Relaxed structures from a DFT study of CuCp adsorbed on Cu(111)

They can include metastable forms and reference structures, such as a clean host or a free molecule. Learned potentials proposed many of the starting structures, and made any amorphous part.

A slab (C5Cu65H5), relaxed in rev-vdW-DF2 with the first 32 atoms held:
75
Lattice="10.2041 0 0 -5.102 8.837 0 0 0 22.5" pbc="T T F"
Cu 1.276 0.736 6
Cu 3.826 0.736 6
Cu 6.378 0.736 6
Cu 8.929 0.736 6
Cu 0 2.946 6
Cu 2.551 2.946 6
Cu 5.102 2.946 6
Cu 7.653 2.946 6
Cu -1.276 5.155 6
Cu 1.275 5.155 6
Cu 3.826 5.155 6
Cu 6.378 5.155 6
Cu -2.551 7.364 6
Cu 0 7.364 6
Cu 2.551 7.364 6
Cu 5.102 7.364 6
Cu 0 0 8.083
Cu 2.551 0 8.083
Cu 5.102 0 8.083
Cu 7.653 0 8.083
Cu -1.276 2.209 8.083
Cu 1.275 2.209 8.083
Cu 3.826 2.209 8.083
Cu 6.378 2.209 8.083
Cu -2.551 4.418 8.083
Cu 0 4.418 8.083
Cu 2.551 4.418 8.083
Cu 5.102 4.418 8.083
Cu -3.827 6.628 8.083
Cu -1.276 6.628 8.083
Cu 1.276 6.628 8.083
Cu 3.826 6.628 8.083
Cu 2.517 1.489 10.149
Cu 1.244 3.7 10.142
Cu 3.797 3.699 10.14
Cu -2.583 5.91 10.147
Cu -0.029 5.908 10.147
Cu 2.52 5.909 10.142
Cu 5.072 5.913 10.149
Cu -3.858 8.119 10.144
Cu -1.307 8.119 10.147
Cu -0.029 1.496 10.16
Cu 5.069 1.495 10.159
Cu 7.623 1.49 10.152
Cu -1.302 3.697 10.16
Cu 6.342 3.699 10.159
Cu 1.249 8.115 10.16
Cu 3.792 8.114 10.16
Cu 1.233 0.747 12.212
Cu 3.792 0.747 12.209
Cu 6.342 0.757 12.22
Cu 8.892 0.757 12.223
Cu 2.514 2.932 12.196
Cu -0.03 2.97 12.235
Cu 5.056 2.971 12.233
Cu 7.617 2.965 12.22
Cu -1.323 5.179 12.21
Cu 1.208 5.193 12.2
Cu 3.821 5.193 12.195
Cu 6.351 5.179 12.209
Cu -2.59 7.386 12.215
Cu -0.045 7.393 12.21
Cu 2.515 7.376 12.236
Cu 5.072 7.395 12.212
Cu 2.516 4.441 14.052
H 1.61 2.334 15.892
H 4.254 2.913 15.873
C 2.046 3.33 15.883
C 3.442 3.635 15.872
C 1.323 4.562 15.891
H 0.242 4.669 15.907
C 3.581 5.056 15.87
C 2.272 5.629 15.881
H 4.519 5.606 15.867
H 2.039 6.691 15.889

A slab (C5Cu65H5), relaxed in rev-vdW-DF2 with the first 32 atoms held:
75
Lattice="10.2041 0 0 -5.102 8.837 0 0 0 22.5" pbc="T T F"
Cu 1.276 0.736 6
Cu 3.826 0.736 6
Cu 6.378 0.736 6
Cu 8.929 0.736 6
Cu 0 2.946 6
Cu 2.551 2.946 6
Cu 5.102 2.946 6
Cu 7.653 2.946 6
Cu -1.276 5.155 6
Cu 1.275 5.155 6
Cu 3.826 5.155 6
Cu 6.378 5.155 6
Cu -2.551 7.364 6
Cu 0 7.364 6
Cu 2.551 7.364 6
Cu 5.102 7.364 6
Cu 0 0 8.083
Cu 2.551 0 8.083
Cu 5.102 0 8.083
Cu 7.653 0 8.083
Cu -1.276 2.209 8.083
Cu 1.275 2.209 8.083
Cu 3.826 2.209 8.083
Cu 6.378 2.209 8.083
Cu -2.551 4.418 8.083
Cu 0 4.418 8.083
Cu 2.551 4.418 8.083
Cu 5.102 4.418 8.083
Cu -3.827 6.628 8.083
Cu -1.276 6.628 8.083
Cu 1.276 6.628 8.083
Cu 3.826 6.628 8.083
Cu 2.522 1.493 10.131
Cu 5.067 1.492 10.146
Cu -1.329 3.701 10.14
Cu 1.261 3.71 10.115
Cu -2.588 5.907 10.145
Cu 2.523 5.91 10.148
Cu 5.066 5.908 10.14
Cu -3.862 8.112 10.138
Cu 1.249 8.117 10.143
Cu -0.049 1.482 10.156
Cu 7.64 1.493 10.199
Cu 3.789 3.701 10.153
Cu 6.355 3.687 10.174
Cu -0.028 5.906 10.155
Cu -1.31 8.121 10.156
Cu 3.795 8.145 10.189
Cu -0.037 3.037 12.097
Cu 1.257 0.716 12.16
Cu 6.307 0.737 12.172
Cu 3.774 0.761 12.234
Cu 2.51 2.963 12.243
Cu 5.048 2.962 12.199
Cu -1.321 5.199 12.2
Cu 1.249 5.181 12.223
Cu 3.789 5.173 12.215
Cu 6.331 5.178 12.211
Cu -2.589 7.374 12.211
Cu -0.041 7.382 12.217
Cu 2.508 7.376 12.202
Cu 5.065 7.364 12.208
Cu 7.629 2.97 12.299
Cu 8.915 0.762 12.404
Cu 1.023 2.162 14.037
H 6.95 2.562 14.45
H 8.035 0.116 14.645
C 8.599 1.049 14.695
C 8.008 2.362 14.654
C -1.302 3.276 15.243
C -0.346 1.174 15.376
H -1.468 4.346 15.359
C -0.164 2.556 15.714
H 0.237 0.333 15.752
H 0.596 2.955 16.388

A slab (C5Cu65H5), relaxed in rev-vdW-DF2 with the first 32 atoms held:
75
Lattice="10.2041 0 0 -5.102 8.837 0 0 0 22.5" pbc="T T F"
Cu 1.276 0.736 6
Cu 3.826 0.736 6
Cu 6.378 0.736 6
Cu 8.929 0.736 6
Cu 0 2.946 6
Cu 2.551 2.946 6
Cu 5.102 2.946 6
Cu 7.653 2.946 6
Cu -1.276 5.155 6
Cu 1.275 5.155 6
Cu 3.826 5.155 6
Cu 6.378 5.155 6
Cu -2.551 7.364 6
Cu 0 7.364 6
Cu 2.551 7.364 6
Cu 5.102 7.364 6
Cu 0 0 8.083
Cu 2.551 0 8.083
Cu 5.102 0 8.083
Cu 7.653 0 8.083
Cu -1.276 2.209 8.083
Cu 1.275 2.209 8.083
Cu 3.826 2.209 8.083
Cu 6.378 2.209 8.083
Cu -2.551 4.418 8.083
Cu 0 4.418 8.083
Cu 2.551 4.418 8.083
Cu 5.102 4.418 8.083
Cu -3.827 6.628 8.083
Cu -1.276 6.628 8.083
Cu 1.276 6.628 8.083
Cu 3.826 6.628 8.083
Cu 5.071 1.491 10.144
Cu 7.621 1.491 10.147
Cu 6.344 3.698 10.15
Cu -2.581 5.909 10.141
Cu 5.071 5.909 10.142
Cu -3.857 8.119 10.142
Cu -1.306 8.122 10.149
Cu 1.244 8.12 10.147
Cu 3.798 8.117 10.148
Cu -0.026 1.488 10.16
Cu 2.517 1.487 10.16
Cu -1.308 3.705 10.159
Cu 1.246 3.7 10.152
Cu 3.797 3.706 10.16
Cu -0.036 5.909 10.159
Cu 2.525 5.907 10.16
Cu 1.24 0.75 12.235
Cu 3.797 0.768 12.212
Cu 6.339 0.759 12.215
Cu 8.884 0.766 12.21
Cu -0.035 2.967 12.22
Cu 2.515 2.967 12.223
Cu 5.06 2.957 12.212
Cu 7.619 2.957 12.209
Cu 6.341 5.142 12.197
Cu -1.321 5.182 12.233
Cu 1.24 5.175 12.22
Cu 3.798 5.18 12.236
Cu -2.556 7.404 12.194
Cu -0.026 7.389 12.209
Cu 2.504 7.389 12.211
Cu 5.035 7.403 12.201
Cu 6.345 6.653 14.052
H 6.315 4.359 15.893
C 6.34 5.446 15.883
H -1.664 5.899 15.865
H 4.162 6 15.913
C -2.69 6.258 15.869
C 5.203 6.312 15.894
C -3.101 7.626 15.867
C 5.675 7.659 15.886
H -2.442 8.491 15.863
H 5.057 8.553 15.896

A slab (C5Cu65H5), relaxed in rev-vdW-DF2 with the first 32 atoms held:
75
Lattice="10.2041 0 0 -5.102 8.837 0 0 0 22.5" pbc="T T F"
Cu 1.276 0.736 6
Cu 3.826 0.736 6
Cu 6.378 0.736 6
Cu 8.929 0.736 6
Cu 0 2.946 6
Cu 2.551 2.946 6
Cu 5.102 2.946 6
Cu 7.653 2.946 6
Cu -1.276 5.155 6
Cu 1.275 5.155 6
Cu 3.826 5.155 6
Cu 6.378 5.155 6
Cu -2.551 7.364 6
Cu 0 7.364 6
Cu 2.551 7.364 6
Cu 5.102 7.364 6
Cu 0 0 8.083
Cu 2.551 0 8.083
Cu 5.102 0 8.083
Cu 7.653 0 8.083
Cu -1.276 2.209 8.083
Cu 1.275 2.209 8.083
Cu 3.826 2.209 8.083
Cu 6.378 2.209 8.083
Cu -2.551 4.418 8.083
Cu 0 4.418 8.083
Cu 2.551 4.418 8.083
Cu 5.102 4.418 8.083
Cu -3.827 6.628 8.083
Cu -1.276 6.628 8.083
Cu 1.276 6.628 8.083
Cu 3.826 6.628 8.083
Cu 2.518 1.482 10.133
Cu -1.305 3.7 10.149
Cu 3.796 3.701 10.128
Cu -2.583 5.909 10.148
Cu 5.08 5.918 10.132
Cu -3.854 8.118 10.138
Cu -1.306 8.122 10.147
Cu 1.247 8.118 10.149
Cu -0.025 1.496 10.152
Cu 5.069 1.496 10.151
Cu 7.622 1.493 10.152
Cu 1.243 3.724 10.18
Cu 6.342 3.701 10.152
Cu -0.011 5.899 10.182
Cu 2.501 5.901 10.178
Cu 3.796 8.114 10.152
Cu 1.236 0.744 12.204
Cu 3.793 0.756 12.233
Cu 6.341 0.764 12.213
Cu 8.893 0.76 12.218
Cu 2.508 2.919 12.159
Cu -0.046 2.958 12.202
Cu 5.068 2.967 12.233
Cu 7.613 2.966 12.214
Cu -1.329 5.171 12.191
Cu 3.835 5.209 12.153
Cu 6.348 5.177 12.232
Cu -2.587 7.387 12.209
Cu -0.042 7.407 12.187
Cu 2.522 7.4 12.204
Cu 5.08 7.4 12.202
Cu 1.249 5.175 12.418
Cu 3.671 3.778 14.065
H 0.152 5.921 14.521
C 1.085 5.383 14.709
H 2.544 7.074 14.957
H 0.342 3.298 15.076
C 1.154 4.022 15.131
C 2.319 6.013 15.06
C 2.42 3.802 15.737
C 3.151 5.049 15.687
H 4.085 5.267 16.204
H 2.697 2.918 16.311

A slab (C5Cu65H5), relaxed in rev-vdW-DF2 with the first 32 atoms held:
75
Lattice="10.2041 0 0 -5.102 8.837 0 0 0 22.5" pbc="T T F"
Cu 1.276 0.736 6
Cu 3.826 0.736 6
Cu 6.378 0.736 6
Cu 8.929 0.736 6
Cu 0 2.946 6
Cu 2.551 2.946 6
Cu 5.102 2.946 6
Cu 7.653 2.946 6
Cu -1.276 5.155 6
Cu 1.275 5.155 6
Cu 3.826 5.155 6
Cu 6.378 5.155 6
Cu -2.551 7.364 6
Cu 0 7.364 6
Cu 2.551 7.364 6
Cu 5.102 7.364 6
Cu 0 0 8.083
Cu 2.551 0 8.083
Cu 5.102 0 8.083
Cu 7.653 0 8.083
Cu -1.276 2.209 8.083
Cu 1.275 2.209 8.083
Cu 3.826 2.209 8.083
Cu 6.378 2.209 8.083
Cu -2.551 4.418 8.083
Cu 0 4.418 8.083
Cu 2.551 4.418 8.083
Cu 5.102 4.418 8.083
Cu -3.827 6.628 8.083
Cu -1.276 6.628 8.083
Cu 1.276 6.628 8.083
Cu 3.826 6.628 8.083
Cu -0.032 1.491 10.128
Cu 5.072 1.489 10.149
Cu 1.251 3.706 10.134
Cu 3.792 3.699 10.147
Cu -2.581 5.909 10.149
Cu 2.521 5.907 10.138
Cu 5.07 5.911 10.148
Cu 3.792 8.106 10.131
Cu 2.514 1.49 10.152
Cu 7.618 1.514 10.177
Cu -1.328 3.689 10.181
Cu 6.365 3.689 10.182
Cu -0.033 5.903 10.152
Cu -3.861 8.123 10.152
Cu -1.309 8.119 10.152
Cu 1.248 8.122 10.152
Cu 8.882 0.703 12.148
Cu 6.331 0.746 12.204
Cu 1.238 0.757 12.236
Cu 3.784 0.755 12.213
Cu 0.003 2.994 12.162
Cu 2.518 2.966 12.232
Cu 5.044 2.961 12.187
Cu -1.308 5.19 12.202
Cu 1.249 5.186 12.204
Cu 3.788 5.176 12.209
Cu 6.336 5.196 12.189
Cu -2.589 7.39 12.214
Cu -0.038 7.385 12.217
Cu 2.508 7.366 12.202
Cu 5.066 7.381 12.232
Cu 7.624 2.963 12.419
Cu -0.18 1.546 14.065
H 6.48 3.656 14.52
C 7.39 3.082 14.708
H 6.577 1 14.942
C 7.411 1.694 15.05
C -1.579 3.654 15.138
H -1.318 4.711 15.09
C 8.65 1.404 15.678
C -0.796 2.635 15.742
H 8.892 0.474 16.19
H 0.114 2.799 16.319
